Relaxed point defects in MgHg2Cd2Se5 (I-4m2)

Each is one defect in a periodic cell, named by the atoms that it adds and removes. Nearby atoms may have rearranged, and its site needn't be the most stable one. Unless it was free, the lattice is the bulk crystal's, which may come from another functional.

One interstitial H atom (Cd10HHg10Mg5Se25, charge +1), loosely relaxed in HSE06:
51
Lattice="8.6145 4.3072 0 4.3072 -8.6145 0 2.1536 2.1536 -15.1669" pbc="T T T"
Mg 10.774 2.159 -15.162
Se 6.455 -4.304 -13.791
Se 10.75 -4.313 -13.799
Se 6.501 -0.006 -13.793
Se 10.783 -0.003 -13.781
Se 10.759 4.312 -13.762
Cd 8.598 -4.283 -12.284
Cd 4.345 -0.001 -12.312
Cd 8.642 0.022 -12.252
Cd 12.938 0.019 -12.267
Cd 8.574 4.316 -12.277
Se 4.249 -2.136 -10.728
Se 8.661 -2.149 -10.726
Se 12.87 -2.143 -10.715
Se 4.391 2.157 -10.748
Se 8.628 2.174 -10.71
Hg 2.188 1.534 -9.585
Hg 6.449 -2.048 -9.348
Hg 10.744 -2.156 -9.081
Hg 6.526 2.095 -9.122
Hg 10.742 2.132 -9.112
H 6.409 -5.215 -8.132
Se 10.747 -4.336 -7.608
Se 6.484 -0.036 -7.597
Se 10.755 -0.004 -7.569
Se 2.138 -0.022 -7.532
Se 6.454 -3.952 -7.348
Hg 4.364 -0.004 -6.044
Hg 8.609 0.005 -5.989
Hg 8.527 4.315 -6.004
Hg 4.152 -4.291 -5.875
Hg 8.761 -4.343 -5.882
Se 4.301 -6.476 -4.451
Se 8.608 2.163 -4.474
Se 4.288 -2.104 -4.432
Se 8.621 -2.137 -4.445
Se 4.303 2.108 -4.448
Cd 6.453 -6.467 -2.909
Cd 6.459 -2.155 -2.917
Cd 2.126 -2.137 -2.908
Cd 10.763 -2.145 -2.896
Cd 6.468 2.14 -2.917
Se 6.469 -4.31 -1.404
Se 10.769 -4.315 -1.401
Se 2.146 0.004 -1.378
Se 6.474 -0.004 -1.391
Se 10.769 0.015 -1.39
Mg 4.317 -4.305 -0.023
Mg 8.62 -4.305 -0.013
Mg 4.315 -0.006 -0.019
Mg 8.605 4.3 -0.003

One interstitial H atom (Cd10HHg10Mg5Se25, atomic moments summing to 0.6 μB), loosely relaxed in HSE06:
51
Lattice="8.6145 4.3072 0 4.3072 -8.6145 0 2.1536 2.1536 -15.1669" pbc="T T T"
Mg 10.764 2.158 -15.165
Se 6.457 -4.306 -13.808
Se 10.76 -4.314 -13.816
Se 6.5 -0.007 -13.806
Se 10.78 -0.003 -13.799
Se 10.765 4.31 -13.776
Cd 8.606 -4.288 -12.297
Cd 4.347 -0.003 -12.308
Cd 8.642 0.016 -12.255
Cd 12.936 0.022 -12.277
Cd 8.584 4.308 -12.28
Se 8.658 -2.156 -10.751
Se 12.861 -2.142 -10.751
Se 4.4 2.161 -10.774
Se 4.265 -2.141 -10.745
Se 8.64 2.167 -10.734
Hg 2.187 1.583 -9.58
Hg 6.461 -2.052 -9.328
Hg 10.75 -2.157 -9.079
Hg 6.537 2.1 -9.12
Hg 10.755 2.147 -9.108
H 6.428 -5.239 -8.106
Se 10.742 -4.337 -7.608
Se 6.483 -0.038 -7.594
Se 10.763 0.003 -7.576
Se 2.136 -0.005 -7.539
Se 6.451 -3.965 -7.344
Hg 4.352 -0.004 -6.042
Hg 8.616 0.003 -5.997
Hg 8.54 4.313 -6.008
Hg 4.152 -4.294 -5.87
Hg 8.764 -4.328 -5.874
Se 8.6 2.158 -4.457
Se 4.294 -6.477 -4.426
Se 4.286 -2.109 -4.411
Se 8.616 -2.132 -4.419
Se 4.295 2.113 -4.432
Cd 6.45 -6.467 -2.907
Cd 6.453 -2.157 -2.91
Cd 2.119 -2.139 -2.909
Cd 10.76 -2.145 -2.888
Cd 6.461 2.14 -2.918
Se 6.462 -4.312 -1.388
Se 10.764 -4.316 -1.389
Se 2.139 0.002 -1.37
Se 6.465 -0.003 -1.38
Se 10.761 0.016 -1.375
Mg 4.309 -4.306 -0.022
Mg 8.615 -4.306 -0.015
Mg 4.307 -0.009 -0.02
Mg 8.6 4.297 -0.005

One interstitial H atom (Cd10HHg10Mg5Se25, charge -1), relaxed in HSE06:
51
Lattice="8.6145 4.3072 0 4.3072 -8.6145 0 2.1536 2.1536 -15.1669" pbc="T T T"
Mg 6.519 -2.066 -15.118
Mg 10.886 2.061 -15.096
Mg 2.262 2.178 -15.097
Se 10.84 -0.192 -13.861
Se 6.512 0.179 -13.867
Se 6.537 -4.254 -13.716
Se 10.822 4.282 -13.744
Se 10.818 -4.313 -13.48
Cd 8.68 -0.002 -12.37
Cd 4.426 0.034 -12.279
Cd 12.925 -0.038 -12.276
Cd 8.61 -4.306 -12.074
Cd 8.738 4.31 -12.106
Se 4.339 -2.152 -10.747
Se 8.636 -2.076 -10.675
Se 8.689 2.083 -10.694
Se 12.989 -2.117 -10.628
Se 4.303 2.108 -10.619
Hg 6.464 -2.122 -9.159
Hg 6.52 2.142 -9.163
Hg 10.79 -2.112 -9.127
Hg 10.836 2.138 -9.142
Hg 6.478 -6.476 -9.002
Se 6.497 -4.256 -7.567
Se 10.851 -4.304 -7.615
Se 6.505 0.005 -7.568
Se 2.145 -0.052 -7.53
Se 10.775 0.021 -7.535
Hg 8.71 -4.291 -6.071
Hg 4.339 -4.284 -6.009
Hg 4.349 -0.012 -6.035
Hg 8.63 0.087 -5.925
Hg 8.62 4.201 -5.906
Se 4.346 -6.456 -4.498
Se 8.668 -2.161 -4.481
Se 4.294 2.168 -4.544
Se 4.295 -2.143 -4.44
Se 8.448 2.141 -4.309
Cd 6.499 -2.211 -2.959
Cd 6.495 -6.477 -2.922
Cd 2.087 -2.15 -2.935
Cd 10.827 -2.094 -2.943
Cd 6.093 2.156 -2.582
Se 6.455 -4.323 -1.399
Se 10.94 -4.174 -1.351
Se 6.654 -0.133 -1.369
Se 2.187 -0.013 -1.394
Se 10.845 0.026 -1.37
H 4.522 2.158 -1.243
Mg 8.704 -4.708 -0.183
Mg 4.427 0.384 -0.18
